Relaxed surfaces of GaMn3GeAs3Ba2 (P1)

Miller indices refer to the conventional cell with roughly a = 5.9 Å, b = 5.9 Å, c = 7.3 Å, alpha = 90.0°, beta = 113.9°, gamma = 90.0°. A slab's termination, or an adsorbate's site, needn't be the most stable one. Unless it was free, the lattice is the bulk crystal's, which may come from another functional.

A (001) slab (6 As, 4 Ba, 2 Ga, 2 Ge and 6 Mn atoms, net moment 10 μB), relaxed in r2SCAN with the first 6 atoms held:
20
Lattice="5.8982 0 0 0.0203 5.8991 0 0 0 29.3498" pbc="T T F"
Ge 1.467 1.473 12.84
As 4.386 4.454 12.759
Ba 4.411 1.496 14.682
Ba 1.424 4.444 14.668
As 1.417 1.481 16.58
As 4.395 4.456 16.568
Ba 1.458 1.48 8.486
As 4.436 1.451 9.795
As 1.495 4.402 9.793
Mn 2.924 0.008 11.285
Mn 2.965 2.934 11.317
Mn 5.916 5.874 11.322
Ga 0.014 2.929 11.358
Mn 2.866 2.975 18.025
Mn 5.848 2.935 18.076
Mn 2.857 5.88 18.075
Ga 0.027 0.013 18.193
As 4.294 1.485 19.536
Ge 1.414 4.37 19.627
Ba 4.368 4.447 20.948

A (001) slab (6 As, 4 Ba, 2 Ga, 2 Ge and 6 Mn atoms, net moment 7.3 μB), relaxed in r2SCAN with the first 8 atoms held:
20
Lattice="5.8982 0 0 0.0203 5.8991 0 0 0 27.4496" pbc="T T F"
Ba 4.411 1.496 12.782
Ba 1.424 4.444 12.767
As 1.417 1.481 14.68
As 4.395 4.456 14.668
Mn 2.885 2.989 16.138
Mn 2.885 0 16.182
Mn 5.871 2.982 16.185
Ga 5.916 5.871 16.242
As 4.401 1.499 8.156
As 1.432 4.433 8.16
Mn 5.871 0.025 9.526
Ga 0.01 2.921 9.472
Mn 2.913 2.953 9.512
Mn 2.955 5.889 9.551
Ge 1.441 1.499 11.017
As 4.421 4.413 11.004
As 4.327 1.539 17.679
Ge 1.469 4.409 17.764
Ba 1.391 1.487 19.173
Ba 4.388 4.473 19.18

A (1-11) slab (12 As, 8 Ba, 4 Ga, 4 Ge and 12 Mn atoms, net moment 20 μB), relaxed in r2SCAN with the first 20 atoms held:
40
Lattice="8.3275 0 0 2.0566 9.2158 0 0 0 26.5837" pbc="T T F"
Mn 2.026 6.352 10.968
Ga 6.288 6.431 11.036
As 2.057 3.853 11.524
As 6.217 3.865 11.492
Ba 8.325 1.07 11.738
Ba 4.128 1.035 11.754
As 4.105 7.443 11.981
Ge 8.319 7.507 12.031
Mn 4.142 4.952 12.547
Mn 8.303 4.983 12.519
Mn 6.19 3.516 14.036
Ga 2.125 3.595 14.105
As 2.054 1.029 14.56
As 6.222 1.017 14.592
Ba 2.021 7.415 14.822
Ba 6.218 7.45 14.806
As 8.269 4.607 15.05
Ge 4.156 4.671 15.1
Mn 4.14 2.147 15.587
Mn 8.307 2.116 15.615
Mn 6.203 9.103 8.109
Ga 2.106 9.208 8.156
As 2.061 6.637 8.426
As 6.217 6.602 8.489
As 6.24 1.098 8.68
Ge 2.069 1.189 8.679
Ba 4.139 4.007 8.835
Ba 8.298 3.971 8.818
Mn 4.122 7.813 9.404
Mn 8.33 7.783 9.441
Mn 2.027 0.724 17.136
Ga 6.286 0.852 17.265
Ba 2.043 4.571 17.729
As 4.118 7.405 17.698
Ba 6.193 4.504 17.762
As 8.279 7.473 17.765
As 4.086 1.868 18.162
Ge 8.341 1.933 18.233
Mn 2.081 8.612 18.507
Mn 6.155 8.573 18.471

A (-112) slab (12 As, 8 Ba, 4 Ga, 4 Ge and 12 Mn atoms, net moment 20 μB), relaxed in r2SCAN with the first 20 atoms held:
40
Lattice="8.3275 0 0 -2.1053 9.2318 0 0 0 26.5669" pbc="T T F"
Mn 2.082 1.415 10.963
Mn 6.249 1.441 10.995
As 2.048 3.91 11.532
Ge 6.262 3.964 11.472
Ba 4.162 6.727 11.741
Ba -0.035 6.74 11.777
As -0.004 0.306 11.998
As 4.164 0.336 12.013
Mn -0.031 2.816 12.541
Ga 4.232 2.89 12.468
Mn 6.246 4.257 14.026
Mn 2.086 4.283 14.058
Ge 2.099 6.806 14.535
As 6.213 6.751 14.595
Ba 2.104 0.337 14.804
Ba 6.235 0.35 14.84
As 4.16 3.147 15.061
As 0.001 3.178 15.076
Ga 0.068 5.732 15.531
Mn 4.134 5.658 15.604
Mn 0.034 7.925 8.071
Mn 4.084 7.889 8.108
Ge 2.115 1.232 8.344
As 6.193 1.169 8.422
Ba -0.008 3.812 8.812
As 6.222 6.797 8.773
Ba 4.128 3.862 8.852
As 2.055 6.713 8.918
Ga 0.063 0.139 9.301
Mn 4.131 0.03 9.447
Mn 2.11 7.092 17.127
Mn 6.23 7.106 17.172
Ba 6.26 3.269 17.738
Ba 2.073 3.297 17.75
As 4.181 0.392 17.9
Ge 0.011 0.471 17.879
As 0.003 5.901 18.077
As 4.165 5.939 18.147
Ga 4.214 8.508 18.415
Mn -0.017 8.405 18.459

A (11-2) slab (12 As, 8 Ba, 4 Ga, 4 Ge and 12 Mn atoms, net moment 19.9 μB), relaxed in r2SCAN with the first 20 atoms held:
40
Lattice="8.3563 0 0 2.0763 9.1927 0 0 0 26.5244" pbc="T T F"
Mn 8.355 2.77 10.965
Ga 4.18 2.913 10.968
As 8.35 5.273 11.489
Ge 4.179 5.366 11.471
Ba 2.067 8.085 11.729
Ba 6.28 8.118 11.743
As 2.104 1.705 11.981
As 6.25 1.717 11.975
Mn 2.108 4.234 12.489
Mn 6.244 4.234 12.494
Mn 4.176 5.588 14.031
Ga 8.357 5.731 14.033
Ge 8.356 8.184 14.536
As 4.172 8.091 14.554
Ba 4.168 1.71 14.794
Ba 8.382 1.744 14.808
As 2.071 4.535 15.041
As 6.281 4.523 15.046
Mn 2.066 7.052 15.559
Mn 6.285 7.052 15.555
Mn 4.176 0.084 8.131
Ga 8.351 0.194 8.107
As 4.174 2.577 8.437
Ge 8.354 2.634 8.362
As 4.122 8.102 8.653
As 8.373 8.093 8.689
Ba 6.256 5.214 8.804
Ba 2.095 5.25 8.793
Mn 2.061 1.469 9.393
Mn 6.288 1.469 9.395
Mn 8.353 8.411 17.115
Ga 4.174 8.492 17.19
As 6.271 1.762 17.693
Ba 8.352 4.596 17.702
Ba 4.182 4.652 17.719
Ge 2.097 1.781 17.795
As 2.092 7.284 18.136
As 6.259 7.283 18.135
Mn 4.216 0.625 18.502
Mn 8.331 0.627 18.503
